Relaxed structures from a DFT study of an N dangling bond (backed by three Ga) near the interface of SiO2 on the polar faces of GaN

They can include metastable forms and reference structures, such as a clean host or a free molecule. Learned potentials proposed many of the starting structures, and made any amorphous part.

A reaction's end (Ga79H7N75O73Si33, charge +1), relaxed in r2SCAN:
267
Lattice="11.4786 0 0 -0.4415 11.4701 0 0.483 -0.349 25.1699" pbc="T T T"
N 2.272 8.863 0.43
N 8.435 7.209 0.505
N 4.564 11.107 0.599
N 9.355 4.187 0.691
N 6.229 4.889 0.74
N 3.2 5.747 0.706
N 0.09 6.49 0.696
N 5.385 8.014 0.679
N 1.868 0.474 0.831
N 0.986 3.48 0.84
N 10.67 9.576 0.807
N 7.669 10.396 0.757
N 10.297 1.2 0.882
N 7.168 1.929 0.883
N 4.081 2.728 0.945
Ga 4.037 9.329 1.242
Ga 7.993 5.438 1.279
Ga 1.849 7.065 1.263
Ga 10.231 7.74 1.255
Ga 7.171 8.556 1.31
Ga 0.995 10.103 1.321
Ga 6.722 0.133 1.406
Ga 3.682 0.899 1.363
Ga 8.954 2.441 1.435
Ga 2.737 4.01 1.435
Ga 11.099 4.75 1.359
Ga 4.972 6.204 1.378
Ga 0.546 1.717 1.5
Ga 5.848 3.198 1.524
Ga 9.424 10.907 1.479
N 1.873 7.051 3.24
N 10.227 7.782 3.234
N 4.065 9.322 3.217
N 6.726 0.123 3.336
N 3.656 0.894 3.324
N 11.122 4.729 3.311
N 8.035 5.501 3.254
N 4.964 6.261 3.309
N 7.168 8.551 3.254
N 0.994 10.078 3.272
N 0.558 1.682 3.412
N 8.927 2.44 3.377
N 5.843 3.195 3.43
N 2.744 3.982 3.361
N 9.384 10.851 3.39
Ga 0.095 6.527 3.908
Ga 8.484 7.268 3.935
Ga 5.394 8.053 3.925
Ga 2.317 8.818 3.935
Ga 10.714 9.546 3.945
Ga 1.886 0.382 3.972
Ga 10.264 1.174 4.026
Ga 7.167 1.909 4.014
Ga 4.059 2.687 4.009
Ga 0.976 3.481 3.999
Ga 9.354 4.245 3.967
Ga 6.292 5.001 3.987
Ga 3.191 5.776 3.952
Ga 7.612 10.319 3.979
Ga 4.516 11.083 3.971
N 1.875 0.381 5.917
N 7.153 1.914 5.942
N 0.977 3.462 5.925
N 9.351 4.243 5.91
N 6.284 5.001 5.927
N 3.209 5.763 5.892
N 0.106 6.522 5.872
N 8.483 7.279 5.892
N 5.407 8.051 5.889
N 2.329 8.829 5.888
N 10.725 9.559 5.891
N 7.614 10.323 5.922
N 4.525 11.09 5.922
N 10.265 1.161 5.963
N 4.057 2.692 5.951
Ga 8.92 2.451 6.544
Ga 11.128 4.731 6.536
Ga 1.886 7.037 6.509
Ga 10.25 7.791 6.539
Ga 6.735 0.128 6.578
Ga 3.631 0.892 6.566
Ga 0.575 1.672 6.572
Ga 5.838 3.215 6.565
Ga 2.73 3.994 6.564
Ga 8.035 5.509 6.596
Ga 4.964 6.271 6.578
Ga 7.168 8.545 6.577
Ga 4.092 9.309 6.578
Ga 0.994 10.08 6.58
Ga 9.395 10.818 6.554
N 1.914 7.04 8.432
N 6.748 0.132 8.528
N 3.628 0.895 8.512
N 0.591 1.662 8.523
N 8.905 2.447 8.466
N 5.829 3.221 8.506
N 2.703 4.004 8.5
N 11.126 4.709 8.475
N 4.974 6.268 8.537
N 10.247 7.793 8.489
N 7.182 8.551 8.537
N 4.112 9.31 8.546
N 9.419 10.804 8.497
N 8.018 5.504 8.555
N 1 10.086 8.552
Ga 10.253 1.167 9.024
Ga 0.144 6.515 9.005
Ga 7.15 1.942 9.142
Ga 4.035 2.723 9.075
Ga 9.357 4.214 9.136
Ga 2.32 8.789 9.148
Ga 4.53 11.124 9.138
Ga 1.892 0.391 9.237
Ga 0.961 3.453 9.194
Ga 6.25 4.978 9.246
Ga 3.199 5.767 9.185
Ga 8.497 7.277 9.206
Ga 5.445 8.022 9.215
Ga 10.733 9.536 9.216
Ga 7.659 10.334 9.177
N 10.22 1.177 10.899
N 0.214 6.515 10.867
N 3.976 2.754 10.958
N 7.115 1.949 11.088
N 9.345 4.199 11.072
N 3.215 5.759 11.106
N 2.361 8.792 11.094
N 7.729 10.36 11.121
N 4.524 11.143 11.12
N 0.889 3.422 11.214
N 8.499 7.263 11.181
N 5.474 8.046 11.234
N 1.918 0.4 11.288
N 6.207 4.949 11.255
N 10.781 9.48 11.255
Ga 4.114 9.333 11.495
Ga 11.095 4.835 11.608
Ga 6.79 0.153 11.713
Ga 0.421 1.565 11.717
Ga 8.911 2.41 11.675
Ga 5.71 3.113 11.737
Ga 10.339 7.587 11.678
Ga 9.527 10.901 11.686
Ga 3.737 1.042 11.75
Ga 2.706 3.994 11.804
Ga 8.007 5.442 11.779
Ga 1.882 6.993 11.793
Ga 7.263 8.611 11.896
Ga 1.088 10.029 11.926
Ga 4.905 6.259 11.962
O 10.628 6.033 13.059
O 10.967 0.33 13.188
O 4.883 2.04 13.218
H 2.717 3.939 13.329
H 1.671 6.933 13.302
O 8.943 1.993 13.441
O 6.656 -0.16 13.457
O 8.179 5.301 13.568
O 7.415 8.938 13.687
O 1.495 9.778 13.668
O 4.814 6.355 13.788
Si 9.603 5.574 14.25
Si 9.833 0.931 14.261
Si 7.089 10.357 14.411
Si 4.97 2.42 14.822
O 8.515 11.119 14.759
O 6.077 3.627 14.884
O 3.191 8.077 14.9
Si 2.408 9.491 14.949
O 10.136 4.249 14.983
O 3.565 10.641 14.985
Si 3.953 6.667 15.12
O 3.521 2.912 15.345
O 2.834 5.488 15.338
O 9.633 6.833 15.272
O 10.595 1.681 15.474
O 0.989 3.511 15.694
O 6.128 10.24 15.726
O 5.445 1.198 15.76
Si 10.903 3.206 15.945
Si 2.505 4.023 15.941
O 7.401 5.821 16.05
Si 4.763 11.077 15.991
Si 6.797 4.296 16.176
O 1.552 9.543 16.309
Si 8.54 6.94 16.445
O 4.818 6.785 16.53
O 7.911 3.267 16.729
O 8.204 8.52 16.667
O 10.521 9.87 16.891
O 5.641 4.438 17.311
O 10.365 3.341 17.488
O 2.639 4.105 17.53
Si 0.524 9.593 17.523
Si 9.035 9.642 17.503
O 4.276 10.793 17.511
O 8.13 10.969 17.722
Si 5.298 5.938 17.849
O 9.148 6.473 17.873
Si 8.838 3.195 18.066
O 0.562 8.186 18.35
O 0.957 10.806 18.531
O 6.628 6.435 18.686
O 8.597 1.818 18.872
Si 2.781 4.871 18.924
O 4.089 5.833 18.914
Si 4.903 -0.181 19.035
Si 8.034 0.316 19.027
O 9.372 9.179 19.03
O 8.377 4.364 19.103
Si 8.16 5.973 19.061
O 6.446 0.268 19.203
O 1.495 5.807 19.223
O 4.015 1.158 19.28
Si 1.027 7.299 19.625
O 2.952 3.668 19.975
O 4.046 10.057 20.039
Si 1.221 -0.126 20.054
O 1.666 1.415 20.283
Si 3.149 2.105 20.279
O 2.293 8.04 20.315
Si 9.466 10.092 20.366
O 8.174 11.079 20.397
O 8.618 6.628 20.462
O 10.717 11.105 20.466
O 11.262 7.114 20.67
Si 2.885 9.394 20.967
O 1.696 10.483 21.07
Si 9.798 7.352 21.298
O 9.53 8.945 21.492
O 3.983 2.169 21.668
O 5.478 0.051 22.323
O 3.268 9.012 22.524
H 7.853 0.087 22.757
Si 4.871 1.469 22.789
O 9.684 6.725 22.822
O 5.796 8.95 23.413
O 4.896 4.445 23.512
O 11.066 4.548 23.536
O 2.312 5.038 23.547
O 1.123 7.636 23.477
O 7.759 -0.316 23.638
O 6.083 2.236 23.561
O 9.724 2.213 23.61
O 8.358 4.436 23.624
O 6.969 6.553 23.645
O 1.142 1.218 23.708
O 9.879 10.716 23.73
O 4.274 6.903 23.772
O 8.36 8.604 23.79
Si 2.255 8.711 23.786
Ga 5.385 10.62 23.832
O 3.741 0.923 23.907
Ga 0.742 5.889 23.905
Si 8.536 7.003 23.927
O 1.558 10.192 23.879
Si 9.774 3.763 24.041
Ga 6.593 4.029 23.967
Ga 10.88 0.934 24.096
Si 3.758 5.379 24.08
Si 5.728 7.537 24.085
Si 2.301 0.267 24.241
Si 8.492 10.117 24.203
H 7.605 1.598 25.031
H 1.481 3.084 24.986
H 11.134 9.329 24.958
H 4.641 2.412 25.101

A reaction's end (Ga79H7N75O73Si33, charge +1), relaxed in r2SCAN:
267
Lattice="11.4786 0 0 -0.4415 11.4701 0 0.483 -0.349 25.1699" pbc="T T T"
N 2.29 8.867 0.417
N 8.457 7.223 0.498
N 9.363 4.176 0.644
N 4.593 11.129 0.592
N 6.245 4.898 0.718
N 3.208 5.752 0.704
N 0.094 6.492 0.69
N 5.407 8.024 0.677
N 1.888 0.486 0.831
N 1.001 3.485 0.836
N 10.701 9.586 0.813
N 7.712 10.38 0.82
N 10.308 1.211 0.884
N 7.18 1.938 0.895
N 4.102 2.741 0.954
Ga 4.063 9.36 1.211
Ga 7.998 5.458 1.272
Ga 1.864 7.079 1.256
Ga 10.249 7.757 1.259
Ga 7.185 8.568 1.329
Ga 1.026 10.109 1.316
Ga 6.743 0.124 1.403
Ga 3.719 0.9 1.357
Ga 8.954 2.437 1.449
Ga 2.756 4.016 1.437
Ga 11.12 4.754 1.354
Ga 4.984 6.22 1.366
Ga 0.573 1.725 1.51
Ga 5.865 3.209 1.527
Ga 9.443 10.896 1.502
N 8.053 5.504 3.239
N 1.885 7.058 3.233
N 10.243 7.79 3.235
N 4.082 9.329 3.206
N 6.744 0.13 3.345
N 3.672 0.903 3.325
N 11.132 4.733 3.299
N 4.979 6.266 3.3
N 7.183 8.55 3.27
N 1.013 10.085 3.269
N 0.573 1.688 3.414
N 8.944 2.448 3.376
N 5.859 3.205 3.431
N 2.756 3.99 3.362
N 9.408 10.86 3.409
Ga 3.206 5.784 3.947
Ga 0.11 6.534 3.905
Ga 8.5 7.274 3.937
Ga 5.403 8.061 3.922
Ga 2.339 8.826 3.928
Ga 1.906 0.387 3.972
Ga 10.282 1.181 4.036
Ga 7.178 1.912 4.016
Ga 4.073 2.692 4.008
Ga 0.99 3.488 3.999
Ga 9.367 4.252 3.969
Ga 6.305 5.01 3.985
Ga 10.738 9.553 3.951
Ga 7.627 10.325 3.982
Ga 4.532 11.087 3.966
N 1.888 0.387 5.916
N 7.168 1.921 5.942
N 4.07 2.699 5.949
N 0.989 3.468 5.923
N 9.364 4.249 5.907
N 6.299 5.009 5.923
N 3.222 5.769 5.887
N 0.119 6.526 5.868
N 8.498 7.281 5.891
N 5.419 8.056 5.887
N 2.343 8.834 5.884
N 10.741 9.563 5.895
N 7.63 10.328 5.926
N 4.538 11.095 5.921
N 10.279 1.169 5.968
Ga 8.932 2.457 6.547
Ga 11.141 4.737 6.537
Ga 1.9 7.044 6.506
Ga 10.264 7.795 6.539
Ga 6.748 0.133 6.576
Ga 3.645 0.898 6.564
Ga 0.59 1.678 6.574
Ga 5.851 3.222 6.562
Ga 2.743 4.001 6.561
Ga 8.047 5.514 6.597
Ga 4.977 6.278 6.575
Ga 7.181 8.55 6.575
Ga 4.105 9.314 6.576
Ga 1.01 10.085 6.581
Ga 9.409 10.823 6.555
N 1.925 7.045 8.43
N 6.76 0.137 8.526
N 3.639 0.9 8.509
N 0.603 1.667 8.524
N 8.917 2.453 8.467
N 5.84 3.227 8.503
N 2.713 4.01 8.496
N 11.136 4.714 8.474
N 4.985 6.272 8.534
N 10.259 7.797 8.487
N 7.193 8.555 8.534
N 4.123 9.314 8.544
N 9.431 10.809 8.497
N 8.029 5.508 8.554
N 1.013 10.091 8.552
Ga 10.265 1.172 9.025
Ga 0.156 6.52 9.005
Ga 7.16 1.946 9.14
Ga 4.045 2.728 9.071
Ga 9.369 4.219 9.138
Ga 2.332 8.794 9.149
Ga 4.541 11.129 9.134
Ga 1.904 0.395 9.238
Ga 0.972 3.458 9.195
Ga 6.26 4.983 9.245
Ga 3.21 5.772 9.182
Ga 8.509 7.282 9.204
Ga 5.456 8.026 9.213
Ga 10.744 9.54 9.215
Ga 7.67 10.339 9.175
N 10.23 1.181 10.898
N 0.223 6.519 10.868
N 3.984 2.758 10.952
N 7.123 1.953 11.085
N 9.354 4.203 11.073
N 3.224 5.764 11.103
N 2.371 8.796 11.095
N 7.738 10.364 11.118
N 4.533 11.148 11.114
N 0.898 3.427 11.213
N 8.508 7.266 11.177
N 5.483 8.049 11.23
N 1.927 0.404 11.289
N 6.214 4.953 11.252
N 10.789 9.483 11.251
Ga 4.126 9.338 11.494
Ga 11.104 4.84 11.611
Ga 6.798 0.157 11.709
Ga 0.43 1.569 11.716
Ga 8.919 2.413 11.675
Ga 5.717 3.116 11.732
Ga 10.348 7.59 11.678
Ga 9.536 10.904 11.685
Ga 3.747 1.046 11.75
Ga 2.716 3.998 11.799
Ga 8.014 5.447 11.775
Ga 1.892 6.996 11.792
Ga 7.271 8.614 11.892
Ga 1.094 10.031 11.926
Ga 4.912 6.263 11.962
O 10.629 6.039 13.059
O 10.966 0.327 13.188
O 4.885 2.034 13.207
H 2.731 3.937 13.323
H 1.677 6.929 13.3
O 6.651 -0.171 13.448
O 8.937 1.983 13.436
O 8.179 5.308 13.564
O 7.417 8.93 13.684
O 1.473 9.764 13.67
O 4.812 6.362 13.787
Si 9.603 5.575 14.247
Si 9.828 0.924 14.259
Si 7.084 10.349 14.406
Si 4.964 2.414 14.813
O 8.509 11.112 14.752
O 6.066 3.626 14.873
O 3.18 8.072 14.901
Si 2.397 9.486 14.947
O 10.132 4.24 14.964
O 3.555 10.637 14.963
Si 3.946 6.664 15.118
O 3.513 2.902 15.33
O 2.83 5.48 15.324
O 9.633 6.822 15.281
O 10.587 1.674 15.472
O 5.441 1.191 15.746
O 0.982 3.505 15.675
O 6.115 10.229 15.715
Si 10.897 3.201 15.934
Si 2.498 4.015 15.925
O 7.387 5.822 16.043
Si 4.75 11.07 15.976
Si 6.784 4.297 16.166
O 1.549 9.546 16.312
Si 8.529 6.934 16.444
O 4.803 6.778 16.533
O 7.904 3.27 16.711
O 8.191 8.512 16.661
O 10.508 9.861 16.86
O 5.629 4.429 17.302
O 10.357 3.345 17.475
O 2.628 4.093 17.513
Si 0.502 9.582 17.511
Si 9.026 9.639 17.486
O 4.251 10.786 17.489
O 8.117 10.965 17.688
Si 5.279 5.925 17.85
O 9.128 6.466 17.876
Si 8.827 3.191 18.048
O 0.527 8.167 18.324
O 0.917 10.791 18.532
O 6.609 6.418 18.692
O 8.587 1.811 18.846
Si 2.755 4.856 18.91
O 4.067 5.813 18.91
Si 4.887 -0.193 19.016
Si 8.018 0.307 18.995
O 9.377 9.184 19.013
O 8.366 4.35 19.097
Si 8.142 5.959 19.061
O 6.429 0.265 19.163
O 1.464 5.789 19.2
O 3.992 1.14 19.267
Si 1.003 7.285 19.599
O 2.91 3.65 19.958
O 4.037 10.035 20.008
Si 1.205 -0.148 20.06
O 1.653 1.392 20.295
Si 3.134 2.09 20.27
O 2.279 8.024 20.263
Si 9.444 10.091 20.358
O 8.165 11.079 20.352
O 8.607 6.601 20.467
O 10.706 11.093 20.497
O 11.248 7.107 20.666
Si 2.881 9.365 20.938
O 1.69 10.453 21.057
Si 9.782 7.349 21.291
O 9.498 8.935 21.477
O 3.983 2.184 21.646
O 5.372 0.027 22.319
O 3.253 8.939 22.478
Si 4.859 1.472 22.773
O 9.669 6.742 22.835
H 9.033 1.888 23.029
O 5.763 8.962 23.408
O 6.097 2.227 23.525
O 9.83 2.197 23.494
O 8.327 4.26 23.518
O 4.866 4.418 23.508
O 11.07 4.556 23.501
O 2.305 5.068 23.544
O 1.095 7.677 23.499
O 1.155 1.228 23.707
O 7.002 6.553 23.659
O 7.807 -0.199 23.767
O 4.306 6.89 23.772
Si 2.273 8.723 23.767
O 8.321 8.665 23.799
Ga 5.606 10.701 23.777
O 9.904 10.652 23.764
O 3.73 1.044 23.932
Ga 0.746 5.924 23.902
Si 8.54 7.095 23.937
O 1.628 10.228 23.856
Si 9.772 3.835 24.036
Ga 6.557 4.008 23.963
Ga 10.958 0.806 24.142
Si 3.758 5.385 24.079
Si 5.749 7.554 24.078
Si 2.345 0.297 24.244
Si 8.437 10.191 24.228
H 7.58 1.547 25.044
H 1.509 3.085 24.983
H 11.138 9.336 24.965
H 4.643 2.412 25.109

A reaction's end (Ga79H7N75O73Si33, charge +1), relaxed in r2SCAN:
267
Lattice="11.4786 0 0 -0.4415 11.4701 0 0.483 -0.349 25.1699" pbc="T T T"
N 2.301 8.851 0.439
N 8.456 7.204 0.513
N 4.585 11.116 0.611
N 9.381 4.188 0.707
N 3.226 5.734 0.712
N 0.119 6.482 0.713
N 5.408 8.016 0.691
N 1.005 3.47 0.85
N 6.244 4.884 0.758
N 10.705 9.562 0.831
N 1.879 0.456 0.854
N 10.312 1.189 0.912
N 7.722 10.351 0.859
N 4.098 2.722 0.976
N 7.191 1.927 1.116
Ga 4.067 9.348 1.22
Ga 8.011 5.437 1.268
Ga 1.88 7.064 1.26
Ga 10.251 7.733 1.251
Ga 7.195 8.545 1.328
Ga 1.025 10.084 1.321
Ga 6.755 0.111 1.357
Ga 3.709 0.883 1.35
Ga 8.982 2.437 1.418
Ga 2.756 4.002 1.434
Ga 11.124 4.745 1.361
Ga 4.993 6.211 1.375
Ga 0.564 1.706 1.5
Ga 5.861 3.195 1.538
Ga 9.455 10.888 1.497
N 1.893 7.047 3.249
N 10.245 7.774 3.245
N 4.083 9.319 3.223
N 3.668 0.892 3.336
N 11.141 4.726 3.322
N 8.052 5.498 3.262
N 4.978 6.262 3.318
N 7.184 8.535 3.283
N 1.015 10.069 3.285
N 6.743 0.115 3.36
N 0.577 1.679 3.423
N 8.951 2.438 3.407
N 2.755 3.981 3.37
N 9.414 10.844 3.422
N 5.851 3.204 3.472
Ga 0.117 6.525 3.904
Ga 8.503 7.263 3.939
Ga 5.406 8.054 3.926
Ga 2.342 8.814 3.932
Ga 10.74 9.535 3.949
Ga 1.904 0.373 3.968
Ga 10.292 1.161 4.028
Ga 7.18 1.899 4.004
Ga 4.061 2.68 4.007
Ga 0.991 3.477 3.998
Ga 9.372 4.253 3.962
Ga 6.308 5.013 3.988
Ga 3.208 5.773 3.95
Ga 7.635 10.308 3.971
Ga 4.528 11.078 3.961
N 1.887 0.379 5.923
N 7.167 1.914 5.947
N 0.991 3.461 5.933
N 9.365 4.241 5.917
N 6.296 5.002 5.937
N 3.221 5.761 5.9
N 0.12 6.521 5.88
N 8.499 7.274 5.904
N 5.418 8.048 5.899
N 2.343 8.827 5.897
N 10.74 9.555 5.903
N 7.628 10.321 5.928
N 4.538 11.089 5.928
N 10.279 1.161 5.973
N 4.069 2.692 5.96
Ga 8.932 2.449 6.543
Ga 11.145 4.731 6.532
Ga 1.9 7.038 6.506
Ga 10.264 7.788 6.54
Ga 9.408 10.814 6.55
Ga 6.747 0.125 6.573
Ga 3.643 0.888 6.561
Ga 0.591 1.671 6.571
Ga 5.851 3.213 6.56
Ga 2.744 3.995 6.56
Ga 8.048 5.508 6.596
Ga 4.974 6.273 6.577
Ga 7.179 8.542 6.574
Ga 4.105 9.308 6.577
Ga 1.008 10.078 6.58
N 1.924 7.04 8.438
N 6.758 0.131 8.529
N 3.638 0.895 8.513
N 0.6 1.662 8.527
N 8.915 2.447 8.469
N 5.838 3.22 8.507
N 2.712 4.003 8.507
N 11.134 4.709 8.479
N 4.982 6.266 8.544
N 10.256 7.792 8.494
N 7.191 8.55 8.538
N 4.122 9.309 8.55
N 9.427 10.805 8.498
N 8.027 5.502 8.559
N 1.01 10.087 8.558
Ga 10.262 1.165 9.023
Ga 0.153 6.517 8.999
Ga 7.158 1.94 9.14
Ga 4.046 2.719 9.069
Ga 9.366 4.213 9.136
Ga 2.331 8.793 9.147
Ga 4.54 11.124 9.136
Ga 1.901 0.391 9.239
Ga 0.969 3.45 9.193
Ga 6.259 4.976 9.245
Ga 3.208 5.767 9.178
Ga 8.506 7.279 9.204
Ga 5.454 8.023 9.214
Ga 10.742 9.537 9.215
Ga 7.668 10.333 9.175
N 10.226 1.178 10.898
N 0.22 6.518 10.866
N 3.981 2.753 10.954
N 7.12 1.949 11.086
N 9.353 4.2 11.072
N 3.22 5.759 11.113
N 2.369 8.795 11.098
N 7.735 10.359 11.121
N 4.53 11.145 11.117
N 0.894 3.424 11.221
N 8.504 7.264 11.178
N 5.48 8.046 11.232
N 1.924 0.403 11.291
N 6.213 4.947 11.254
N 10.786 9.481 11.255
Ga 4.125 9.336 11.5
Ga 11.099 4.838 11.612
Ga 6.796 0.153 11.713
Ga 0.423 1.56 11.726
Ga 8.916 2.409 11.675
Ga 5.718 3.112 11.738
Ga 10.342 7.591 11.68
Ga 9.53 10.901 11.689
Ga 3.745 1.041 11.757
Ga 2.714 3.989 11.789
Ga 8.012 5.443 11.774
Ga 1.888 7.001 11.772
Ga 7.266 8.611 11.898
Ga 1.089 10.032 11.929
Ga 4.919 6.262 11.964
O 10.632 6.051 13.052
O 10.968 0.333 13.187
O 4.881 2.034 13.207
H 2.73 3.928 13.319
H 1.667 6.926 13.289
O 8.932 1.98 13.435
O 6.646 -0.174 13.451
O 8.186 5.302 13.56
O 7.404 8.927 13.689
O 1.469 9.772 13.671
O 4.82 6.359 13.785
Si 9.608 5.576 14.243
Si 9.826 0.925 14.261
Si 7.078 10.348 14.414
O 8.51 11.107 14.74
Si 4.968 2.421 14.814
O 6.066 3.636 14.856
O 10.158 4.237 14.931
O 3.172 8.071 14.864
Si 2.397 9.492 14.945
O 3.559 10.638 14.961
Si 3.942 6.667 15.109
O 3.518 2.914 15.328
O 2.82 5.482 15.291
O 9.639 6.821 15.274
O 10.585 1.676 15.471
O 5.442 1.197 15.743
O 0.992 3.495 15.667
O 6.11 10.236 15.722
Si 10.904 3.205 15.925
Si 2.498 4.024 15.925
O 7.375 5.85 16.018
Si 4.745 11.078 15.986
Si 6.785 4.32 16.147
O 1.56 9.542 16.312
Si 8.529 6.946 16.433
O 4.783 6.786 16.526
O 8.204 8.524 16.644
O 7.918 3.304 16.679
O 10.523 9.865 16.853
O 5.627 4.445 17.282
O 10.363 3.373 17.457
O 2.625 4.133 17.508
Si 0.512 9.582 17.515
Si 9.041 9.646 17.482
O 4.232 10.807 17.494
O 8.128 10.969 17.667
Si 5.278 5.936 17.845
O 9.127 6.469 17.859
Si 8.831 3.209 18.026
O 0.536 8.159 18.311
O 0.931 10.786 18.536
O 6.612 6.433 18.671
O 8.596 1.816 18.787
Si 2.759 4.872 18.921
O 4.074 5.826 18.91
Si 4.894 -0.18 19.026
Si 8.028 0.318 18.974
O 9.388 9.19 19.006
O 6.438 0.273 19.129
O 8.357 4.36 19.076
Si 8.143 5.971 19.052
O 1.472 5.802 19.225
O 4.01 1.155 19.3
Si 1.001 7.301 19.608
O 2.931 3.657 19.952
O 4.051 10.045 20.013
Si 1.209 -0.137 20.061
O 1.645 1.409 20.27
Si 3.129 2.098 20.29
O 2.273 8.056 20.262
O 8.168 11.089 20.325
Si 9.441 10.1 20.354
O 8.606 6.615 20.452
O 10.714 11.086 20.491
O 11.238 7.139 20.66
Si 2.887 9.387 20.947
H 7.528 2.795 21.073
O 1.711 10.491 21.066
Si 9.771 7.364 21.294
O 9.469 8.949 21.477
H 7.602 2.277 21.602
O 3.933 2.189 21.693
O 5.395 0.062 22.325
O 3.259 8.956 22.481
Si 4.811 1.466 22.816
O 9.663 6.751 22.821
O 5.737 8.971 23.421
O 4.956 4.5 23.48
O 11.067 4.581 23.544
O 1.143 7.625 23.496
O 9.778 2.225 23.621
O 2.341 5.018 23.562
O 1.117 1.184 23.74
O 5.976 2.243 23.654
O 8.368 4.422 23.652
O 6.975 6.566 23.655
O 4.275 6.915 23.8
O 8.322 8.636 23.839
Si 2.293 8.694 23.775
O 9.918 10.644 23.835
Ga 5.609 10.714 23.784
O 7.794 -0.229 23.857
Ga 0.776 5.883 23.916
Si 8.531 7.048 23.936
O 1.603 10.174 23.885
O 3.696 0.973 23.952
Si 9.794 3.763 24.048
Ga 6.617 3.989 23.978
Ga 10.85 0.888 24.093
Si 3.789 5.379 24.081
Si 5.737 7.562 24.085
Si 2.295 0.251 24.26
Si 8.45 10.166 24.256
H 1.498 3.066 24.996
H 11.138 9.337 24.984
H 4.701 2.394 25.131
